Relaxed point defects in CdS2 (P-421m)

Each is one defect in a periodic cell, named by the atoms that it adds and removes. Nearby atoms may have rearranged, and its site needn't be the most stable one. Unless it was free, the lattice is the bulk crystal's, which may come from another functional.

One interstitial Cd atom (Cd17S32, charge +2), relaxed in r2SCAN+rVV10:
49
Lattice="-11.2411 0 0 0 -11.2411 0 -5.6205 -5.6205 8.174" pbc="T T T"
Cd -2.75 -8.393 0.02
Cd -11.256 -5.663 0.055
Cd -5.575 -5.547 0.067
Cd -2.864 -2.835 0.088
Cd -8.463 -11.162 0.981
S -11.91 -9.228 1.321
S -6.373 -9.166 1.27
S -10.428 -7.763 1.33
S -4.882 -7.703 1.326
S -11.941 -3.52 1.34
S -6.435 -3.464 1.334
S -10.467 -2.043 1.273
S -4.959 -1.992 1.349
S -2.061 -6.346 2.592
S -3.535 -4.872 2.605
S -2.044 -11.967 2.665
S -3.546 -10.525 2.65
S -7.701 -6.384 2.669
S -9.14 -4.88 2.652
S -7.637 -12.016 3.205
S -9.148 -10.506 3.304
Cd -2.81 -8.418 3.932
Cd -5.603 -5.626 3.943
Cd -11.239 -5.605 3.953
Cd -2.789 -2.816 3.963
Cd -11.426 -11.302 4.288
Cd -5.406 -11.183 4.281
Cd -8.358 -8.233 4.308
Cd -8.471 -3.012 4.263
S -12.03 -14.85 5.383
S -6.264 -14.87 5.433
S -4.794 -13.396 5.442
S -12.052 -9.084 5.412
S -10.582 -7.611 5.426
S -4.798 -7.618 5.367
S -10.554 -13.388 5.498
S -6.259 -9.092 5.504
S -13.214 -11.869 6.725
S -14.851 -10.584 6.716
S -7.781 -6.447 6.733
S -9.075 -4.817 6.713
S -7.682 -11.954 6.805
S -9.161 -10.481 6.828
S -13.263 -6.377 6.792
S -14.794 -4.87 6.825
Cd -13.994 -13.84 8.026
Cd -14.096 -8.586 8.016
Cd -5.811 -5.675 8.048
Cd -11.053 -5.555 8.051

One interstitial Cd atom (Cd17S32, charge -2), relaxed in r2SCAN+rVV10:
49
Lattice="-11.2411 0 0 0 -11.2411 0 -5.6205 -5.6205 8.174" pbc="T T T"
Cd -0.11 -5.571 0.01
Cd -2.845 -8.29 0.181
Cd -2.773 -2.872 0.182
Cd -5.518 -5.651 0.369
Cd -8.587 -11.118 1.104
S -6.839 -9.515 1.117
S -10.194 -1.626 1.132
S -11.884 -9.185 1.233
S -10.416 -7.709 1.156
S -4.954 -1.925 1.241
S -6.43 -3.398 1.312
S -12.098 -3.734 1.409
S -4.733 -7.632 1.576
S -3.471 -10.514 2.632
S -1.949 -11.948 2.718
S -7.64 -6.343 2.69
S -2.052 -6.347 2.739
S -3.524 -4.89 2.728
S -9.095 -4.837 2.666
S -7.636 -12.122 3.381
S -9.078 -10.665 3.691
Cd -2.912 -8.371 3.938
Cd -11.239 -5.517 3.883
Cd -2.684 -2.847 3.895
Cd -5.518 -5.72 4.014
Cd -5.41 -11.189 4.116
Cd -8.323 -8.286 4.175
Cd -8.475 -3.055 4.386
Cd -11.429 -11.329 4.475
S -10.517 -7.593 5.307
S -12.002 -14.843 5.43
S -6.199 -14.844 5.447
S -4.746 -13.351 5.371
S -12.032 -9.022 5.367
S -6.315 -9.209 5.475
S -4.867 -7.729 5.482
S -10.518 -13.416 5.645
S -13.321 -6.399 6.449
S -14.775 -4.939 6.368
S -14.786 -10.557 6.732
S -7.815 -11.933 6.825
S -13.143 -11.829 6.831
S -7.791 -6.442 6.755
S -9.058 -4.791 6.774
S -9.282 -10.468 6.968
Cd -14.075 -14.01 7.744
Cd -5.681 -5.562 7.839
Cd -11.251 -5.55 7.854
Cd -14.093 -8.437 7.957

One interstitial Cd atom (Cd17S32, charge +1, atomic moments summing to 0.6 μB), loosely relaxed in r2SCAN+rVV10:
49
Lattice="-11.2411 0 0 0 -11.2411 0 -5.6205 -5.6205 8.174" pbc="T T T"
Cd -2.78 -8.402 0.072
Cd -11.248 -5.633 0.085
Cd -5.581 -5.571 0.134
Cd -2.842 -2.83 0.145
Cd -8.517 -11.112 0.985
S -6.426 -9.206 1.193
S -10.439 -1.987 1.201
S -11.888 -9.243 1.298
S -10.412 -7.774 1.302
S -6.45 -3.442 1.329
S -4.977 -1.968 1.337
S -4.892 -7.717 1.386
S -11.926 -3.51 1.39
S -2.059 -6.346 2.585
S -3.534 -4.872 2.584
S -2.047 -11.976 2.694
S -3.532 -10.515 2.676
S -7.683 -6.375 2.696
S -9.143 -4.89 2.677
S -7.638 -12.021 3.283
S -9.124 -10.536 3.422
Cd -2.807 -8.402 3.961
Cd -11.251 -5.609 3.975
Cd -5.577 -5.624 3.973
Cd -2.79 -2.836 3.982
Cd -11.416 -11.317 4.299
Cd -5.418 -11.181 4.266
Cd -8.342 -8.245 4.304
Cd -8.475 -3.001 4.26
S -6.275 -14.853 5.446
S -12.01 -14.835 5.399
S -4.805 -13.381 5.449
S -12.032 -9.099 5.415
S -10.56 -7.63 5.423
S -4.818 -7.643 5.391
S -10.531 -13.379 5.522
S -6.274 -9.122 5.524
S -14.772 -4.892 6.535
S -13.286 -6.368 6.578
S -13.211 -11.871 6.767
S -14.834 -10.57 6.751
S -7.782 -6.447 6.77
S -9.086 -4.826 6.751
S -7.691 -11.955 6.876
S -9.165 -10.482 6.906
Cd -14.042 -13.949 7.918
Cd -5.705 -5.619 7.927
Cd -14.063 -8.484 7.959
Cd -11.168 -5.591 7.971

One interstitial Cd atom (Cd17S32, charge -1, atomic moments summing to 0.7 μB), relaxed in r2SCAN+rVV10:
49
Lattice="-11.2411 0 0 0 -11.2411 0 -5.6205 -5.6205 8.174" pbc="T T T"
Cd -0.068 -5.565 0.004
Cd -2.856 -8.332 0.171
Cd -2.783 -2.843 0.184
Cd -5.551 -5.658 0.361
Cd -8.619 -11.104 1.133
S -6.806 -9.485 1.097
S -10.247 -1.702 1.119
S -11.881 -9.19 1.246
S -10.414 -7.712 1.172
S -6.431 -3.395 1.327
S -4.96 -1.919 1.261
S -12.024 -3.654 1.445
S -4.778 -7.677 1.606
S -3.468 -10.509 2.643
S -2.05 -6.318 2.611
S -3.531 -4.859 2.641
S -1.962 -11.953 2.718
S -7.635 -6.339 2.689
S -9.096 -4.844 2.675
S -7.634 -12.124 3.377
S -9.079 -10.667 3.704
Cd -2.869 -8.352 3.927
Cd -11.24 -5.554 3.892
Cd -2.717 -2.835 3.921
Cd -5.516 -5.691 4.015
Cd -5.405 -11.186 4.133
Cd -8.314 -8.279 4.182
Cd -8.478 -3.056 4.384
Cd -11.437 -11.34 4.465
S -10.516 -7.603 5.312
S -12.009 -14.855 5.414
S -4.757 -13.351 5.392
S -12.027 -9.031 5.359
S -6.207 -14.845 5.457
S -6.299 -9.193 5.481
S -4.849 -7.715 5.461
S -10.528 -13.425 5.64
S -13.32 -6.406 6.444
S -14.779 -4.95 6.362
S -14.782 -10.548 6.737
S -13.149 -11.832 6.831
S -7.789 -6.447 6.762
S -9.067 -4.804 6.777
S -7.794 -11.938 6.867
S -9.264 -10.472 7.009
Cd -14.1 -14.015 7.728
Cd -11.259 -5.579 7.85
Cd -5.681 -5.55 7.832
Cd -14.056 -8.433 7.952

One interstitial S atom (Cd16S33, charge +2), relaxed in r2SCAN+rVV10:
49
Lattice="-11.2411 0 0 0 -11.2411 0 -5.6205 -5.6205 8.174" pbc="T T T"
Cd -5.63 -5.577 0.049
Cd -2.851 -2.799 0.049
Cd -5.67 -11.26 0.23
Cd -8.41 -2.759 0.227
S -0.623 -7.813 0.847
S -1.114 -9.658 1.331
S -10.02 -7.31 1.321
S -6.411 -9.076 1.393
S -4.866 -7.676 1.358
S -11.994 -3.563 1.359
S -10.594 -2.019 1.394
S -6.325 -3.575 1.473
S -4.856 -2.106 1.473
S -9.167 -10.504 2.64
S -7.695 -11.974 2.734
S -2.172 -12.017 2.778
S -7.656 -6.259 2.777
S -3.461 -4.969 2.817
S -3.651 -10.555 2.852
S -9.118 -4.78 2.852
S -13.266 -6.406 2.995
Cd -11.249 -11.236 3.975
Cd -8.434 -8.423 3.973
Cd -2.848 -14.053 4.13
Cd -5.619 -5.582 4.129
Cd -8.361 -13.991 4.165
Cd -5.68 -11.309 4.169
Cd -14.104 -8.549 4.237
Cd -11.123 -5.567 4.238
S -10.521 -13.269 5.426
S -11.924 -9.208 5.377
S -6.402 -9.149 5.428
S -10.462 -7.746 5.376
S -11.993 -14.728 5.497
S -4.942 -7.676 5.497
S -6.35 -14.8 5.574
S -4.871 -13.322 5.574
S -14.726 -4.945 6.736
S -13.263 -11.87 6.765
S -7.786 -11.882 6.757
S -9.243 -10.427 6.786
S -14.626 -10.319 6.761
S -7.8 -6.406 6.765
S -9.352 -5.044 6.763
S -13.263 -6.406 6.878
Cd -8.837 -14.039 7.754
Cd -5.628 -10.836 7.759
Cd -13.899 -14.081 7.908
Cd -5.589 -5.772 7.909

One interstitial S atom (Cd16S33, charge +1, atomic moments summing to 0.7 μB), relaxed in r2SCAN+rVV10:
49
Lattice="-11.2411 0 0 0 -11.2411 0 -5.6205 -5.6205 8.174" pbc="T T T"
S -11.241 -8.457 0.101
Cd -3.087 -8.455 0.065
Cd -11.203 -5.354 0.141
Cd -5.662 -11.249 0.238
Cd -8.42 -2.766 0.194
S -1.091 -9.66 1.288
S -10.035 -7.39 1.31
S -6.456 -9.077 1.417
S -5.019 -7.568 1.413
S -6.322 -3.596 1.414
S -12.085 -3.385 1.434
S -4.848 -2.125 1.436
S -10.575 -1.95 1.389
S -3.394 -5.013 2.621
S -9.182 -10.471 2.695
S -7.711 -11.94 2.831
S -2.226 -11.936 2.785
S -7.755 -6.22 2.777
S -3.665 -10.449 2.921
S -13.174 -6.476 2.862
S -9.242 -4.779 2.914
Cd -5.552 -5.574 3.915
Cd -11.278 -11.238 3.978
Cd -8.433 -8.391 4.012
Cd -2.85 -2.882 3.963
Cd -8.459 -13.968 4.24
Cd -5.705 -11.208 4.288
Cd -14.057 -8.433 4.306
Cd -11.235 -5.613 4.35
S -6.323 -14.831 5.358
S -4.851 -13.361 5.375
S -12.067 -14.681 5.484
S -10.586 -13.216 5.485
S -11.92 -9.236 5.458
S -6.439 -9.06 5.504
S -10.453 -7.774 5.477
S -4.971 -7.583 5.455
S -13.353 -11.788 6.676
S -7.902 -6.34 6.673
S -9.097 -10.551 6.75
S -14.718 -4.932 6.792
S -9.355 -4.875 6.841
S -14.821 -10.338 6.851
S -13.253 -6.397 6.898
S -7.644 -12.002 7.085
Cd -5.667 -5.879 7.809
Cd -13.79 -14.001 7.859
Cd -11.246 -11.158 8.043
Cd -8.51 -8.424 8.083
